Relaxed point defects in TaAlO4 (P2/c)

Each is one defect in a periodic cell, named by the atoms that it adds and removes. Nearby atoms may have rearranged, and its site needn't be the most stable one. Unless it was free, the lattice is the bulk crystal's, which may come from another functional.

Ta in place of one O atom (Al16O63Ta17, charge +6, atomic moments summing to 0.6 μB), loosely relaxed in r2SCAN:
96
Lattice="9.0469 -5.4558 0.1492 -9.0469 -5.4558 -0.1492 -0.0763 -5.4558 -9.7641" pbc="T T T"
O -1.344 -8.779 -9.47
O -1.321 -14.311 -9.357
O -5.655 -11.567 -9.433
O -1.046 -11.58 -9.403
O 3.437 -11.408 -9.362
O 3.233 -8.746 -9.401
O 3.144 -14.176 -9.299
O -1.103 -6.073 -9.232
Ta -4.554 -9.87 -8.803
Al -2.183 -12.832 -8.64
Al 2.32 -12.558 -8.619
Ta -0.054 -9.888 -8.632
Al 2.172 -7.421 -8.55
Al -2.402 -7.343 -8.637
Ta 4.541 -9.822 -8.517
Ta -0.106 -15.422 -8.405
O -3.286 -11.528 -7.962
O -3.422 -8.783 -7.78
O 1.023 -11.613 -7.698
O 5.554 -11.477 -7.702
O 1.217 -8.833 -7.655
O 0.967 -6.251 -7.495
O 5.636 -8.571 -7.42
O -7.766 -9.34 -7.197
O -5.384 -10.481 -7.127
O -1.431 -7.738 -7.131
O -1.16 -13.169 -7.006
O 3.254 -12.85 -7.03
O -1.13 -10.295 -6.959
O 3.469 -10.176 -6.893
O 3.135 -7.438 -6.853
O -1.17 -4.995 -6.761
Ta 4.892 -6.676 -6.279
Al -2.411 -9.084 -6.234
Al -6.824 -8.305 -6.171
Ta -4.482 -6.299 -6.165
Ta -0.13 -11.786 -6.122
Al 2.238 -9.083 -6.078
Ta 2.177 -5.616 -5.985
Al 6.829 -9.066 -5.899
Ta -0.498 -6.715 -5.913
O -3.474 -10.402 -5.469
O -3.401 -7.658 -5.312
O 5.552 -10.256 -5.176
O 0.968 -10.143 -5.249
O 1.247 -7.336 -5.201
O 1.184 -12.793 -5.063
O 5.903 -7.641 -5.058
O -6.149 -9.36 -4.948
O -1.206 -8.564 -4.705
O 3.453 -6.261 -4.564
O -5.632 -6.169 -4.574
O 3.19 -8.84 -4.463
O -1.147 -3.335 -4.543
O -1.115 -11.46 -4.429
O -1.241 -6.042 -4.329
Ta -4.523 -9.982 -3.822
Al -2.404 -7.358 -3.652
Ta -0.094 -9.832 -3.629
Al 2.271 -7.439 -3.554
Al -6.936 -7.102 -3.619
Ta 4.467 -9.906 -3.491
Al 6.822 -7.32 -3.505
Ta -0.075 -4.438 -3.468
O -3.295 -8.835 -2.929
O -3.553 -6.113 -2.916
O 5.523 -6.068 -2.873
O 1.063 -6.048 -2.91
O 1.224 -3.24 -2.784
O 1 -11.387 -2.736
O 5.774 -8.765 -2.708
O 1.173 -8.711 -2.698
O -5.789 -7.613 -2.259
O -1.288 -7.61 -2.108
O -5.646 -4.83 -2.067
O 3.447 -4.816 -2.078
O -1.266 -2.103 -2.083
O -1.094 -10.256 -1.985
O 3.259 -7.602 -2.004
O -1.09 -4.803 -1.967
Al -2.263 -9.044 -1.261
Ta -4.541 -6.553 -1.271
Al -2.294 -3.54 -1.265
Ta 0.045 -6.551 -1.239
Ta 4.527 -6.428 -1.194
Al 2.269 -3.578 -1.232
Ta -0.041 -0.97 -1.15
Al 2.218 -9.055 -1.114
O -3.453 -4.849 -0.583
O -3.25 -7.659 -0.397
O 1.093 -4.839 -0.449
O 5.615 -4.82 -0.379
O 5.732 -7.599 -0.276
O 1.234 -2.138 -0.328
O 1.053 -10.271 -0.222
O 1.248 -7.612 -0.233

Ta in place of one O atom (Al16O63Ta17, charge -2, atomic moments summing to 0.8 μB), loosely relaxed in r2SCAN:
96
Lattice="9.0469 -5.4558 0.1492 -9.0469 -5.4558 -0.1492 -0.0763 -5.4558 -9.7641" pbc="T T T"
O -5.902 -8.803 -9.468
O -1.364 -14.258 -9.421
O -5.632 -11.556 -9.431
O -1.338 -8.79 -9.449
O 3.184 -8.787 -9.389
O -1.205 -6.159 -9.4
O -1.124 -11.559 -9.341
O 3.364 -11.581 -9.286
Ta -4.516 -9.878 -8.696
Ta -0.051 -15.46 -8.594
Al -2.307 -12.821 -8.612
Ta -0.052 -9.873 -8.559
Al 2.12 -12.824 -8.487
Ta 4.395 -9.942 -8.477
Al -2.3 -7.341 -8.524
Al 2.181 -7.345 -8.536
O -3.49 -11.547 -7.859
O 0.993 -6.136 -7.857
O 1.024 -11.504 -7.775
O 5.478 -11.554 -7.651
O -3.314 -8.773 -7.728
O 1.219 -8.777 -7.675
O 5.601 -8.74 -7.597
O -5.79 -7.574 -7.105
O -1.415 -12.996 -6.994
O -5.51 -10.261 -7.034
O -1.291 -7.548 -6.977
O -1.115 -10.217 -6.941
O 3.21 -7.546 -6.929
O -1.389 -4.808 -6.944
O 3.374 -10.241 -6.828
Ta -8.992 -8.92 -6.35
Al -6.462 -9.02 -6.182
Al -2.238 -8.937 -6.153
Ta -0.035 -11.799 -6.116
Al 2.171 -8.942 -6.058
Ta -4.575 -6.426 -6.132
Ta 4.5 -6.431 -6.086
Ta -0.001 -6.204 -6.056
Al 6.482 -9.01 -6.004
O -3.461 -10.249 -5.379
O 1.032 -10.206 -5.279
O -3.313 -7.562 -5.288
O 1.45 -4.828 -5.293
O 1.319 -12.962 -5.193
O 5.457 -10.262 -5.2
O 1.222 -7.545 -5.215
O 5.689 -7.573 -5.122
O -5.656 -8.719 -4.59
O -1.098 -11.571 -4.459
O -1.313 -8.816 -4.521
O 3.235 -8.775 -4.473
O -5.637 -6.087 -4.507
O 7.658 -8.809 -4.42
O -1.154 -6.189 -4.39
O 3.494 -6.115 -4.404
Ta 0.004 -4.618 -3.773
Ta -4.486 -9.971 -3.725
Ta -0.026 -9.912 -3.651
Al -6.833 -7.374 -3.738
Al -2.302 -7.378 -3.671
Al 2.231 -7.346 -3.658
Al 6.783 -7.369 -3.552
Ta 4.442 -9.901 -3.526
O 1.027 -11.561 -2.868
O -3.515 -6.113 -2.925
O -3.286 -8.796 -2.816
O 1.24 -8.787 -2.779
O 1.091 -6.153 -2.837
O 5.589 -6.129 -2.757
O 1.261 -3.352 -2.817
O 5.751 -8.792 -2.692
O -5.802 -7.589 -2.171
O -1.276 -7.609 -2.085
O -5.614 -4.809 -2.069
O -1.276 -2.126 -2.112
O -1.086 -10.268 -2.024
O 3.267 -7.609 -2.033
O -1.079 -4.826 -1.988
O 3.462 -4.827 -1.966
Ta -4.538 -6.495 -1.293
Al -2.22 -3.57 -1.286
Al -2.253 -9.043 -1.224
Al 2.214 -8.997 -1.174
Ta -0.05 -6.408 -1.247
Al 2.214 -3.586 -1.241
Ta -0.01 -0.992 -1.215
Ta 4.515 -6.479 -1.127
O 1.099 -10.276 -0.499
O -3.439 -4.826 -0.532
O -3.275 -7.597 -0.414
O 1.067 -4.802 -0.422
O -3.309 -2.177 -0.38
O 1.245 -2.148 -0.358
O 1.226 -7.579 -0.324
O 5.561 -4.829 -0.33

Ta in place of one O atom (Al16O63Ta17, charge -4, atomic moments summing to 2.4 μB), loosely relaxed in r2SCAN:
96
Lattice="9.0469 -5.4558 0.1492 -9.0469 -5.4558 -0.1492 -0.0763 -5.4558 -9.7641" pbc="T T T"
O -5.856 -8.821 -9.461
O -1.346 -8.845 -9.539
O -1.328 -14.298 -9.385
O -5.628 -11.607 -9.399
O 3.241 -8.818 -9.354
O -1.102 -11.556 -9.316
O 3.396 -11.582 -9.271
O -1.124 -6.156 -9.338
Al -2.323 -7.444 -8.699
Al -2.259 -12.876 -8.604
Ta -4.543 -10.022 -8.589
Al 2.184 -12.805 -8.543
Ta -0.07 -9.844 -8.522
Al 2.269 -7.457 -8.546
Ta 4.51 -10.002 -8.391
Ta -0.03 -15.49 -8.307
O -3.383 -11.59 -7.898
O 1.112 -6.171 -7.859
O 5.606 -11.658 -7.759
O -3.329 -8.811 -7.781
O 1.001 -11.522 -7.723
O 1.173 -14.132 -7.633
O 1.258 -8.802 -7.645
O 5.631 -8.721 -7.557
O -1.182 -7.839 -7.244
O -5.839 -7.453 -7.082
O -1.31 -13.035 -6.977
O -1.098 -10.309 -6.89
O -5.73 -10.129 -6.949
O 3.329 -10.155 -6.776
O 7.535 -10.192 -6.785
O 3.151 -7.418 -6.834
Al -2.254 -8.943 -6.204
Al -6.803 -8.726 -6.172
Ta -4.552 -6.291 -6.242
Ta -0.592 -6.297 -6.168
Ta -0.056 -11.893 -6.121
Al 2.174 -8.962 -6.005
Ta 4.631 -6.248 -6.002
Al 6.642 -8.895 -5.939
Ta 1.782 -5.865 -5.923
O -3.38 -10.127 -5.455
O -3.182 -7.467 -5.391
O 1.01 -10.249 -5.273
O 1.25 -12.926 -5.155
O 5.489 -10.18 -5.201
O 1.166 -7.646 -5.081
O 5.776 -7.525 -5.083
O -5.69 -8.697 -4.622
O -1.264 -8.747 -4.573
O -1.201 -3.321 -4.604
O -1.081 -11.536 -4.456
O -5.599 -6.095 -4.482
O 3.219 -8.79 -4.414
O 3.233 -6.13 -4.339
O -1.256 -6.012 -4.337
Ta 0.133 -4.557 -3.857
Ta -4.556 -9.999 -3.795
Ta -0.038 -9.893 -3.657
Al -2.338 -7.377 -3.688
Al -6.776 -7.344 -3.712
Ta 4.437 -9.944 -3.53
Al 2.2 -7.45 -3.498
Al 6.828 -7.39 -3.536
O -3.277 -8.816 -2.87
O -3.508 -6.132 -2.913
O 1.058 -11.555 -2.837
O 1.081 -6.152 -2.806
O 5.557 -6.149 -2.824
O 1.321 -3.386 -2.806
O 1.236 -8.843 -2.69
O 5.811 -8.837 -2.741
O -5.784 -7.576 -2.142
O -1.263 -7.619 -2.11
O -1.233 -2.107 -2.109
O -1.083 -10.283 -2.041
O 3.282 -7.628 -1.988
O -5.619 -4.821 -2.046
O -1.013 -4.835 -2.018
O 3.467 -4.814 -1.929
Ta -4.488 -6.49 -1.264
Al -2.226 -3.617 -1.343
Al -2.239 -9.057 -1.227
Ta -0.062 -6.408 -1.235
Al 2.275 -3.6 -1.184
Ta 0.037 -0.96 -1.178
Al 2.229 -9.041 -1.079
Ta 4.524 -6.422 -1.15
O -3.46 -4.824 -0.544
O 1.034 -10.277 -0.387
O -3.225 -7.61 -0.422
O 1.073 -4.795 -0.358
O 5.598 -4.831 -0.367
O 5.781 -7.615 -0.336
O 1.259 -7.546 -0.341
O 1.265 -2.176 -0.341

Ta in place of one Al atom (Al15O64Ta17, charge +1, atomic moments summing to 0.8 μB), loosely relaxed in r2SCAN:
96
Lattice="9.0469 -5.4558 0.1492 -9.0469 -5.4558 -0.1492 -0.0763 -5.4558 -9.7641" pbc="T T T"
O -5.851 -8.862 -9.552
O -1.36 -8.757 -9.466
O -1.319 -14.234 -9.432
O -5.651 -11.579 -9.437
O 3.198 -8.777 -9.369
O -1.139 -6.103 -9.359
O -1.137 -11.539 -9.334
O 3.456 -11.479 -9.283
Ta -0.107 -15.42 -8.557
Al -2.301 -12.789 -8.574
Ta -4.548 -9.966 -8.608
Al -2.353 -7.334 -8.591
Ta 2.194 -12.757 -8.507
Ta -0.122 -9.841 -8.534
Ta 4.512 -9.839 -8.485
Al 2.195 -7.347 -8.508
O -3.515 -11.559 -7.807
O 0.939 -11.481 -7.73
O 5.53 -11.541 -7.679
O -3.334 -8.782 -7.734
O 0.996 -6.125 -7.728
O 1.195 -14.323 -7.606
O 1.194 -8.78 -7.649
O 5.754 -8.758 -7.551
O -1.274 -13.035 -6.996
O -5.632 -10.289 -6.983
O -5.755 -7.649 -7.005
O -1.307 -7.6 -7.016
O -1.135 -10.257 -6.905
O 3.422 -10.268 -6.866
O 3.231 -7.6 -6.927
O -1.115 -4.82 -6.9
Al -6.823 -9.079 -6.171
Ta -4.517 -6.403 -6.161
Al -2.323 -9.017 -6.141
Al 2.223 -9.033 -6.073
Ta -0.05 -6.482 -6.102
Ta -0.081 -11.904 -6.035
Al 6.763 -9.016 -5.98
Ta 4.471 -6.47 -6.011
O -3.51 -10.261 -5.369
O 1.013 -10.271 -5.297
O -3.302 -7.581 -5.283
O 1.025 -4.834 -5.282
O 1.224 -13.044 -5.224
O 5.561 -10.261 -5.215
O 1.22 -7.594 -5.212
O 5.753 -7.583 -5.14
O -5.825 -8.791 -4.606
O -1.288 -8.773 -4.56
O -5.617 -6.1 -4.555
O -1.274 -3.312 -4.553
O -1.114 -11.55 -4.451
O 3.246 -8.783 -4.486
O -1.094 -6.101 -4.471
O 3.434 -6.106 -4.388
Al -6.81 -7.34 -3.777
Ta -4.544 -9.891 -3.741
Ta -0.034 -9.887 -3.658
Al -2.291 -7.336 -3.701
Ta -0.02 -4.458 -3.673
Ta 4.487 -9.914 -3.58
Al 6.757 -7.359 -3.551
Al 2.231 -7.339 -3.624
O 1.034 -11.56 -2.864
O -3.488 -6.102 -2.931
O 1.038 -6.099 -2.852
O -3.292 -8.773 -2.841
O 1.247 -8.79 -2.795
O 5.58 -6.095 -2.801
O 1.221 -3.326 -2.766
O 5.742 -8.769 -2.701
O -5.801 -7.593 -2.189
O -1.278 -7.582 -2.121
O -5.604 -4.832 -2.118
O -1.285 -2.126 -2.112
O -1.068 -10.26 -2.033
O 3.245 -7.588 -2.027
O -1.095 -4.804 -2.037
O 3.454 -4.813 -1.955
Al -2.256 -9.016 -1.26
Ta -4.529 -6.482 -1.298
Al -2.295 -3.559 -1.273
Al 2.245 -9.075 -1.229
Ta -0.063 -6.404 -1.243
Ta 4.547 -6.448 -1.212
Al 2.244 -3.577 -1.18
Ta -0.003 -1.013 -1.24
O -3.464 -4.821 -0.502
O 1.055 -10.286 -0.418
O -3.271 -7.599 -0.385
O 1.18 -7.64 -0.397
O 1.047 -4.813 -0.386
O 5.744 -7.581 -0.256
O 5.606 -4.801 -0.346
O 1.237 -2.143 -0.326

Ta in place of one Al atom (Al39O160Ta41, charge +2), loosely relaxed in r2SCAN:
240
Lattice="13.6085 0 5.1058 9.0087 -10.9117 -4.7329 9.0087 10.9117 -4.7329" pbc="T T T"
Al 15.761 -1.893 -8.28
Ta 17.977 0.943 -8.26
O 14.571 -0.649 -7.509
O 14.764 -3.327 -7.43
O 19.086 -0.66 -7.431
O 14.767 2.131 -7.425
O 19.285 2.078 -7.328
O 16.781 -2.121 -6.692
O 16.789 3.34 -6.693
O 21.31 -2.128 -6.619
O 16.975 0.654 -6.607
O 21.503 0.646 -6.537
Ta 13.614 -6.453 -5.991
Al 11.267 -3.576 -5.912
Ta 13.524 -1.006 -5.877
Al 11.268 1.882 -5.912
Ta 13.52 4.457 -5.873
Al 11.266 7.341 -5.914
Al 15.798 -3.557 -5.847
Al 20.303 -3.571 -5.769
Ta 18.047 -1.01 -5.79
Al 15.771 1.885 -5.833
Ta 22.55 -1.006 -5.704
Al 20.307 1.837 -5.714
Ta 17.955 4.459 -5.692
O 10.065 6.101 -5.157
O 10.223 -7.611 -5.104
O 10.067 -4.819 -5.102
O 14.608 -4.809 -5.081
O 10.255 -2.142 -5.06
O 10.069 0.639 -5.149
O 14.587 0.641 -5.067
O 10.266 3.319 -5.064
O 14.584 6.107 -5.066
O 10.259 8.784 -5.064
O 14.78 -7.571 -4.99
O 19.112 -4.808 -4.997
O 14.776 -2.141 -4.974
O 19.104 0.637 -4.984
O 14.778 3.325 -4.982
O 19.307 -2.132 -4.912
O 23.631 0.651 -4.922
O 19.305 3.333 -4.93
O 23.824 -2.128 -4.833
O 28.16 0.648 -4.845
O 12.284 -8.834 -4.355
O 12.52 -6.076 -4.289
O 12.287 -3.338 -4.329
O 16.809 -3.316 -4.253
O 12.281 2.124 -4.325
O 16.808 2.152 -4.257
O 12.279 7.582 -4.326
O 16.805 7.585 -4.253
O 17 -6.1 -4.173
O 21.327 -3.317 -4.18
O 12.475 -0.655 -4.244
O 16.995 -0.635 -4.167
O 21.322 2.123 -4.162
O 12.474 4.807 -4.241
O 21.514 -0.645 -4.093
O 25.857 2.129 -4.102
O 16.949 4.817 -4.123
O 21.522 4.814 -4.111
O 26.046 -0.643 -4.021
O 30.569 -0.646 -3.948
Al 6.746 -7.345 -3.545
Ta 11.28 -7.273 -3.475
Ta 8.958 -4.395 -3.507
Al 11.28 -1.89 -3.475
Ta 9.026 0.993 -3.514
Al 11.28 3.563 -3.475
Ta 9.024 6.458 -3.517
Al 11.28 9.019 -3.475
Ta 13.592 -9.969 -3.423
Al 15.814 -7.345 -3.406
Ta 18.062 -4.455 -3.368
Ta 13.602 -4.395 -3.443
Al 15.818 -1.867 -3.4
Ta 13.534 0.993 -3.436
Ta 18.055 1.012 -3.351
Al 15.763 3.549 -3.372
Ta 13.536 6.458 -3.433
Al 15.808 9.019 -3.404
Ta 22.605 -4.433 -3.325
Al 20.316 -1.881 -3.322
Ta 22.6 1.01 -3.277
Al 20.327 3.576 -3.328
Ta 18.074 6.502 -3.328
Al 24.848 -1.874 -3.245
Ta 27.113 1.003 -3.211
Al 24.867 3.569 -3.239
O 5.56 -6.1 -2.777
O 5.566 -0.635 -2.783
O 5.611 4.817 -2.827
O 10.04 -6.076 -2.661
O 5.752 -3.316 -2.697
O 10.085 -0.655 -2.706
O 5.753 2.152 -2.694
O 10.086 4.807 -2.709
O 14.803 -8.782 -2.552
O 14.599 -6.097 -2.649
O 19.13 -6.101 -2.555
O 10.273 -3.338 -2.622
O 14.608 -0.649 -2.626
O 19.127 -0.636 -2.556
O 10.279 2.124 -2.625
O 14.593 4.807 -2.619
O 19.119 4.821 -2.565
O 10.281 7.582 -2.624
O 14.608 10.265 -2.63
O 23.655 -6.097 -2.466
O 14.825 -3.304 -2.527
O 19.321 -3.323 -2.48
O 23.65 -0.646 -2.483
O 14.794 2.122 -2.538
O 19.321 2.142 -2.477
O 23.653 4.82 -2.494
O 14.8 7.589 -2.55
O 19.337 7.609 -2.462
O 23.851 -3.336 -2.39
O 23.855 2.139 -2.393
O 7.784 -2.141 -1.977
O 7.782 3.325 -1.968
O 7.953 -4.809 -1.869
O 12.305 -2.142 -1.89
O 7.973 0.641 -1.883
O 12.295 3.319 -1.886
O 7.976 6.107 -1.884
O 12.337 -7.611 -1.846
O 16.82 -7.579 -1.812
O 12.493 -4.818 -1.849
O 16.832 -2.119 -1.811
O 12.491 0.64 -1.801
O 16.815 3.329 -1.804
O 12.495 6.102 -1.793
O 16.826 8.785 -1.817
O 17.017 -10.263 -1.732
O 21.333 -7.58 -1.743
O 17.017 -4.803 -1.728
O 21.343 -2.127 -1.742
O 25.871 -2.134 -1.663
O 21.546 0.649 -1.656
O 17.014 0.658 -1.725
O 21.35 3.337 -1.745
O 25.875 3.327 -1.658
O 17.02 6.113 -1.721
O 21.535 6.111 -1.655
O 21.538 -4.802 -1.648
O 26.096 -4.817 -1.587
O 26.069 0.643 -1.579
O 26.065 6.104 -1.58
Ta 4.514 -1.011 -1.16
Al 6.762 -3.557 -1.103
Ta 9.036 -1.006 -1.073
Al 6.79 1.885 -1.117
Ta 9.04 4.457 -1.078
Al 15.832 -9.028 -0.957
Ta 13.637 -6.391 -0.952
Al 11.294 -3.576 -1.039
Ta 13.563 -1.007 -1
Al 11.292 1.882 -1.038
Ta 13.545 4.44 -0.996
Al 15.817 7.358 -0.971
Al 20.336 -9.028 -0.888
Ta 18.084 -6.457 -0.922
Ta 22.532 -6.391 -0.893
Al 15.853 -3.545 -0.945
Al 20.316 -3.545 -0.9
Ta 18.084 -0.992 -0.922
Al 15.814 1.891 -0.948
Al 20.354 1.891 -0.896
Ta 18.084 4.444 -0.922
Al 20.352 7.358 -0.873
Ta 18.084 9.92 -0.922
Ta 22.606 -1.007 -0.845
Ta 22.624 4.44 -0.849
O 1.057 0.646 -0.413
O 10.073 -4.817 -0.258
O 5.78 -2.121 -0.258
O 10.1 0.643 -0.266
O 5.585 0.654 -0.344
O 14.631 -4.802 -0.196
O 10.297 -2.135 -0.182
O 14.623 0.648 -0.189
O 10.294 3.327 -0.186
O 14.633 6.111 -0.189
O 14.835 -7.58 -0.101
O 19.152 -4.803 -0.117
O 14.826 -2.127 -0.102
O 19.155 0.658 -0.12
O 14.819 3.337 -0.099
O 19.149 6.113 -0.123
O 19.349 -7.579 -0.032
O 19.337 -2.119 -0.033
O 19.353 3.329 -0.041
O 19.343 8.785 -0.027
O 12.318 -3.336 0.545
O 3.475 -0.66 0.48
O 7.793 2.131 0.475
O 12.314 2.139 0.549
O 16.847 -3.323 0.636
O 7.989 -0.649 0.559
O 12.518 -0.645 0.638
O 16.848 2.142 0.633
O 12.516 4.82 0.65
O 16.832 7.609 0.618
O 21.366 -8.782 0.707
O 17.038 -6.101 0.711
O 21.343 -3.304 0.683
O 17.042 -0.636 0.711
O 21.375 2.123 0.694
O 17.049 4.821 0.72
O 21.369 7.59 0.705
O 21.57 -6.097 0.804
O 21.561 -0.649 0.781
O 21.576 4.807 0.774
Al 11.321 -1.874 1.401
Ta 9.056 1.003 1.366
Ta 13.568 1.01 1.433
Al 11.302 3.569 1.395
Ta 18.107 -4.455 1.524
Ta 13.564 -4.433 1.481
Al 15.852 -1.881 1.477
Ta 18.114 1.012 1.506
Al 20.406 3.549 1.527
Al 15.842 3.576 1.484
Ta 18.095 6.502 1.484
Al 20.351 -1.867 1.555
O 10.122 -0.643 2.176
O 14.654 -0.645 2.249
O 14.842 -3.317 2.336
O 10.312 2.129 2.257
O 14.847 2.123 2.317
O 12.345 -2.128 2.989
O 16.862 -2.132 3.068
O 17.065 0.637 3.14
O 12.537 0.651 3.078
O 16.864 3.333 3.085
Ta 13.619 -1.006 3.86
Al 15.862 1.837 3.869

Al in place of one Ta atom (Al41O160Ta39, charge -2), loosely relaxed in r2SCAN:
240
Lattice="13.6085 0 5.1058 9.0087 -10.9117 -4.7329 9.0087 10.9117 -4.7329" pbc="T T T"
Al 15.776 -1.875 -8.274
Al 18.028 1.025 -8.245
O 14.555 -0.657 -7.509
O 19.115 -0.649 -7.471
O 14.757 -3.334 -7.424
O 14.76 2.113 -7.42
O 19.241 2.135 -7.378
O 16.777 -2.146 -6.688
O 16.759 3.352 -6.667
O 21.317 -2.132 -6.629
O 17.035 0.675 -6.642
O 21.512 0.642 -6.545
Ta 13.497 -6.476 -5.868
Ta 13.519 -1.011 -5.881
Ta 18.04 -0.913 -5.921
Al 15.839 1.85 -5.871
Ta 13.549 4.436 -5.89
Al 15.792 -3.564 -5.843
Al 20.284 -3.539 -5.766
Al 20.24 1.883 -5.842
Ta 18.056 4.431 -5.826
Ta 22.567 -1.003 -5.74
O 10.287 -7.56 -5.091
O 10.056 -4.798 -5.149
O 14.585 -4.811 -5.072
O 10.256 -2.127 -5.064
O 10.061 0.648 -5.148
O 14.595 0.639 -5.077
O 10.259 3.322 -5.065
O 10.064 6.092 -5.147
O 14.594 6.095 -5.076
O 10.268 8.765 -5.07
O 14.786 -7.59 -4.989
O 19.107 -4.811 -5
O 14.78 -2.131 -4.989
O 19.134 0.656 -4.978
O 14.782 3.312 -4.984
O 19.292 -2.099 -4.941
O 23.636 0.647 -4.923
O 19.309 3.335 -4.904
O 23.829 -2.133 -4.845
O 28.151 0.641 -4.84
O 12.286 -8.799 -4.338
O 12.277 -3.334 -4.326
O 12.279 2.121 -4.33
O 12.288 7.578 -4.333
O 16.812 7.581 -4.251
O 12.472 -6.123 -4.236
O 17.001 -6.116 -4.172
O 16.792 -3.346 -4.244
O 21.317 -3.334 -4.181
O 12.476 -0.652 -4.244
O 17.007 -0.645 -4.172
O 16.809 2.128 -4.249
O 21.322 2.122 -4.198
O 12.483 4.8 -4.249
O 17.013 4.808 -4.175
O 21.527 -0.652 -4.099
O 25.85 2.124 -4.103
O 21.523 4.798 -4.091
O 26.039 -0.657 -4.02
O 30.547 -0.65 -3.915
Al 6.823 -7.416 -3.565
Al 11.214 -7.416 -3.46
Ta 9.018 -4.443 -3.513
Al 11.28 -1.889 -3.474
Ta 9.018 0.998 -3.513
Al 6.75 3.563 -3.546
Al 11.287 3.563 -3.479
Ta 9.018 6.46 -3.513
Al 11.269 9.037 -3.484
Ta 13.535 -9.912 -3.443
Al 15.803 -7.353 -3.399
Ta 13.543 -4.463 -3.439
Ta 18.058 -4.457 -3.364
Al 15.823 -1.882 -3.415
Al 20.298 -1.888 -3.358
Ta 13.555 1.003 -3.449
Ta 18.058 0.969 -3.383
Al 15.815 3.563 -3.411
Ta 13.535 6.448 -3.442
Ta 18.079 6.448 -3.374
Al 15.809 9.015 -3.398
Ta 22.575 -4.464 -3.278
Al 24.845 -1.896 -3.254
Ta 22.571 1.005 -3.304
Al 20.319 3.546 -3.331
Al 24.85 3.559 -3.253
Ta 27.119 0.999 -3.209
O 5.565 -6.123 -2.789
O 5.561 -0.652 -2.781
O 5.554 4.8 -2.776
O 10.084 -6.078 -2.713
O 5.76 -3.334 -2.699
O 10.084 -0.649 -2.704
O 5.758 2.12 -2.695
O 10.085 4.797 -2.707
O 14.606 -6.111 -2.629
O 19.131 -6.114 -2.561
O 10.283 -3.317 -2.617
O 14.8 -3.332 -2.55
O 14.613 -0.652 -2.641
O 10.283 2.122 -2.623
O 14.809 2.124 -2.55
O 14.611 4.799 -2.631
O 19.136 4.8 -2.553
O 10.285 7.571 -2.634
O 14.807 7.571 -2.553
O 14.615 10.254 -2.633
O 14.804 -8.788 -2.549
O 23.641 -6.104 -2.478
O 19.319 -3.332 -2.478
O 19.13 -0.66 -2.541
O 23.65 -0.657 -2.482
O 19.321 2.111 -2.473
O 23.653 4.796 -2.48
O 19.337 7.578 -2.471
O 23.842 -3.331 -2.401
O 23.844 2.121 -2.404
O 7.781 -2.127 -1.961
O 7.778 3.323 -1.96
O 12.294 -7.588 -1.892
O 7.981 -4.798 -1.876
O 12.304 -2.126 -1.887
O 7.976 0.648 -1.877
O 12.302 3.328 -1.888
O 7.973 6.092 -1.877
O 16.825 -7.586 -1.809
O 12.498 -4.808 -1.798
O 16.821 -2.131 -1.81
O 12.502 0.649 -1.815
O 16.823 3.33 -1.809
O 12.492 6.108 -1.804
O 16.825 8.779 -1.808
O 17.018 -10.264 -1.729
O 21.345 -7.576 -1.748
O 17.019 -4.813 -1.729
O 21.531 -4.803 -1.654
O 21.336 -2.126 -1.748
O 25.863 -2.138 -1.661
O 17.018 0.646 -1.718
O 21.54 0.646 -1.656
O 21.343 3.32 -1.741
O 25.868 3.321 -1.663
O 17.025 6.104 -1.73
O 21.547 6.101 -1.652
O 26.06 -4.816 -1.576
O 26.059 0.64 -1.576
O 26.069 6.101 -1.58
Al 2.198 1.85 -1.154
Al 6.782 -3.574 -1.108
Ta 4.517 -1.011 -1.145
Ta 9.044 -1.006 -1.059
Al 6.779 1.883 -1.103
Ta 9.042 4.448 -1.072
Al 15.823 -9.026 -0.96
Ta 13.545 -6.469 -0.999
Al 11.306 -3.562 -1.03
Al 15.823 -3.572 -0.96
Ta 13.57 -0.997 -1.002
Al 11.311 1.883 -1.032
Al 15.823 1.887 -0.96
Ta 13.563 4.456 -0.997
Al 15.823 7.339 -0.96
Ta 18.1 -6.469 -0.92
Al 20.339 -3.562 -0.889
Ta 18.075 -0.997 -0.917
Ta 22.601 -1.006 -0.86
Al 20.334 1.883 -0.888
Ta 18.082 4.456 -0.923
Al 20.37 7.372 -0.886
Ta 18.087 9.908 -0.913
Al 20.414 -9.029 -0.81
Ta 22.598 -6.481 -0.826
Al 24.863 -3.574 -0.811
Al 24.867 1.883 -0.816
Ta 22.603 4.448 -0.847
Al 24.862 7.348 -0.809
O 1.002 0.674 -0.383
O 10.115 -4.803 -0.266
O 5.782 -2.138 -0.258
O 5.586 0.64 -0.343
O 10.106 0.646 -0.263
O 14.626 -4.813 -0.19
O 10.309 -2.126 -0.171
O 14.627 0.646 -0.201
O 10.302 3.32 -0.179
O 14.62 6.103 -0.189
O 14.82 -7.586 -0.11
O 19.148 -4.808 -0.121
O 14.824 -2.131 -0.11
O 19.144 0.649 -0.104
O 14.823 3.33 -0.11
O 19.153 6.108 -0.115
O 19.351 -7.588 -0.027
O 19.341 -2.126 -0.032
O 19.343 3.328 -0.031
O 19.337 8.779 -0.023
O 3.482 -0.656 0.484
O 7.802 2.121 0.485
O 12.326 -3.332 0.559
O 16.846 -3.332 0.631
O 7.995 -0.656 0.563
O 12.515 -0.659 0.622
O 12.324 2.111 0.554
O 16.837 2.124 0.631
O 12.509 4.8 0.634
O 16.838 7.571 0.634
O 21.413 -8.777 0.726
O 17.039 -6.111 0.71
O 21.362 -3.317 0.698
O 17.032 -0.652 0.721
O 21.362 2.122 0.703
O 17.034 4.799 0.711
O 21.36 7.571 0.715
O 21.561 -6.078 0.794
O 21.561 -0.649 0.785
O 21.56 4.797 0.788
Ta 13.587 -4.456 1.445
Al 11.348 -1.888 1.439
Ta 9.075 1.005 1.385
Al 11.326 3.546 1.412
Ta 18.102 -4.463 1.52
Al 15.823 -1.882 1.496
Ta 13.587 0.969 1.464
Ta 18.09 1.003 1.529
Al 15.83 3.563 1.492
Ta 18.111 6.448 1.523
Al 20.365 -1.889 1.555
O 10.118 -0.652 2.18
O 14.853 -3.346 2.325
O 14.638 -0.645 2.253
O 10.323 2.122 2.279
O 14.836 2.128 2.33
O 12.353 -2.099 3.022
O 16.865 -2.131 3.07
O 12.511 0.655 3.059
O 16.863 3.312 3.065
O 17.051 0.639 3.157
Ta 13.605 -0.913 4.002
